Relaxed structures from a DFT study of Mg on Si's site next to P on Si's site in SiO2 (P3221)

They can include metastable forms, forms that only their symmetry keeps from distorting, and reference structures, such as a clean host or a free molecule. Many lattices were held, and may come from another functional. Learned potentials proposed many of the starting structures, and made any amorphous part.

A supercell with the defect (1 Mg, 96 O, 1 P and 46 Si atoms, charge -1), relaxed in r2SCAN:
144
Lattice="-12.2981 4.2602 0 -2.4596 -12.7805 0 7.3788 4.2602 10.8321" pbc="T T T"
P -13.469 -6.291 0.041
Si -3.678 -6.121 0.016
Si -11.008 -1.969 0.007
Si -8.535 2.254 0.014
O -4.574 -10.402 0.629
O -12.031 -6.196 0.614
O -2.172 -5.924 0.63
O -12.014 2.457 0.634
O -7.07 2.47 0.644
O -7.065 -5.948 0.659
O -9.554 -1.721 0.662
O -4.654 -1.729 0.659
O -9.53 -6.779 1.101
O -7.102 -2.51 1.144
O -4.592 1.705 1.116
O -2.07 -11.144 1.176
O -12.021 -2.455 1.166
O -2.19 -2.504 1.158
O -9.541 1.742 1.169
O -4.571 -6.55 1.327
Si -3.574 -10.837 1.802
Si -10.962 -6.603 1.793
Si -1.197 -6.461 1.783
Si -6.074 -6.425 1.848
Si -3.645 -2.251 1.809
Si -8.547 -2.246 1.81
Si -11.006 1.98 1.803
Si -6.033 1.973 1.79
O -6.601 -7.842 2.41
O -1.694 -7.848 2.446
O -9.084 -3.63 2.444
O -11.464 -7.971 2.457
O 0.783 -3.654 2.464
O -4.194 -3.602 2.488
O -6.571 0.619 2.479
O -1.566 0.561 2.484
O -3.477 -9.682 2.915
O -10.952 -5.423 2.88
O -5.94 3.117 2.927
O -1.117 -5.372 2.984
O -6.123 -5.336 3.046
O -8.459 -1.126 2.967
O -3.523 -1.121 2.963
O 1.363 -1.143 2.953
Si -7.492 -8.502 3.58
Si -2.597 -8.51 3.601
Si -10.036 -4.282 3.576
Si -0.145 -4.269 3.636
Si -7.527 0.009 3.64
Si -2.567 -0.01 3.627
Si -9.983 4.233 3.619
Si -5.122 -4.226 3.656
O -11.032 -3.182 4.199
O -3.47 1.186 4.213
O 1.388 1.153 4.214
O -8.457 -7.401 4.257
O -3.569 -7.424 4.293
O -6.032 -3.093 4.332
O -1.043 -3.115 4.314
O -8.467 1.16 4.266
O -9.123 -4.93 4.735
O -4.032 3.694 4.7
O -1.648 -9.139 4.751
O -4.146 -4.891 4.764
O 0.806 -4.921 4.764
O -6.617 -0.62 4.805
O -1.672 -0.63 4.821
O -9.067 3.644 4.795
Si -8.558 -6.276 5.417
Si -3.632 -6.267 5.423
Si 1.306 -6.327 5.379
Si -8.483 2.278 5.445
Si -3.545 2.314 5.377
Si 1.329 2.258 5.398
Si -6.122 -1.98 5.51
Si -1.128 -2.001 5.481
O -9.5 -1.938 5.936
O -2.07 2.544 6.003
O 2.789 2.477 6.04
O -7.006 2.567 5.997
O -7.106 -5.988 6.065
O -2.172 -6.025 6.065
O -4.628 -1.755 6.091
O 0.319 -1.74 6.137
O -4.53 1.859 6.542
O 0.298 -6.786 6.56
O -4.641 -6.723 6.601
O -2.164 -2.507 6.618
O 2.804 -2.451 6.613
O 0.337 1.756 6.572
O -7.082 5.973 6.583
O -7.094 -2.538 6.662
Si -6.109 -6.492 7.231
Si -1.145 -6.517 7.216
Si -8.619 -2.397 7.245
Si -3.625 -2.234 7.25
Si -6.04 1.92 7.168
Si 3.753 1.93 7.226
Si -1.126 2.017 7.202
Si 1.36 -2.243 7.288
O -6.512 0.515 7.64
O -9.129 -3.903 7.68
O 3.206 0.543 7.832
O -1.686 0.646 7.84
O -1.671 -7.893 7.875
O 0.837 -3.657 7.856
O -4.159 -3.601 7.932
O -4.162 4.907 7.865
O -5.983 3.064 8.349
O -6.034 -5.37 8.407
O -1.058 -5.39 8.369
O -3.537 -1.125 8.413
O 3.779 2.99 8.445
O -1.073 3.128 8.377
O 3.511 -5.726 8.483
O 1.356 -1.14 8.473
Si 2.301 -8.612 8.965
Si -0.081 -4.279 9.022
Mg 4.576 -4.269 8.979
Si -2.599 0.03 9.023
Si -5.101 4.223 8.997
Si -0.162 4.284 9.031
Si -5.081 -4.26 9.066
Si 2.286 0.039 9.073
O 1.375 -7.462 9.623
O 1.328 1.246 9.593
O -1.114 5.441 9.639
O -1.004 -3.122 9.671
O 3.559 -2.874 9.677
O -3.525 1.154 9.698
O -6.048 5.352 9.664
O -6.045 -3.124 9.765
O -4.157 -4.865 10.24
O 0.818 -4.937 10.185
O -1.647 -0.608 10.165
O 5.722 3.609 10.15
O -4.127 3.665 10.168
O 0.737 3.701 10.24
O 3.177 -0.382 10.35
O -6.559 -0.719 10.402
Si 1.351 -6.335 10.777
Si -1.108 -1.983 10.806
Si 6.2 2.22 10.816
Si 1.277 2.293 10.824
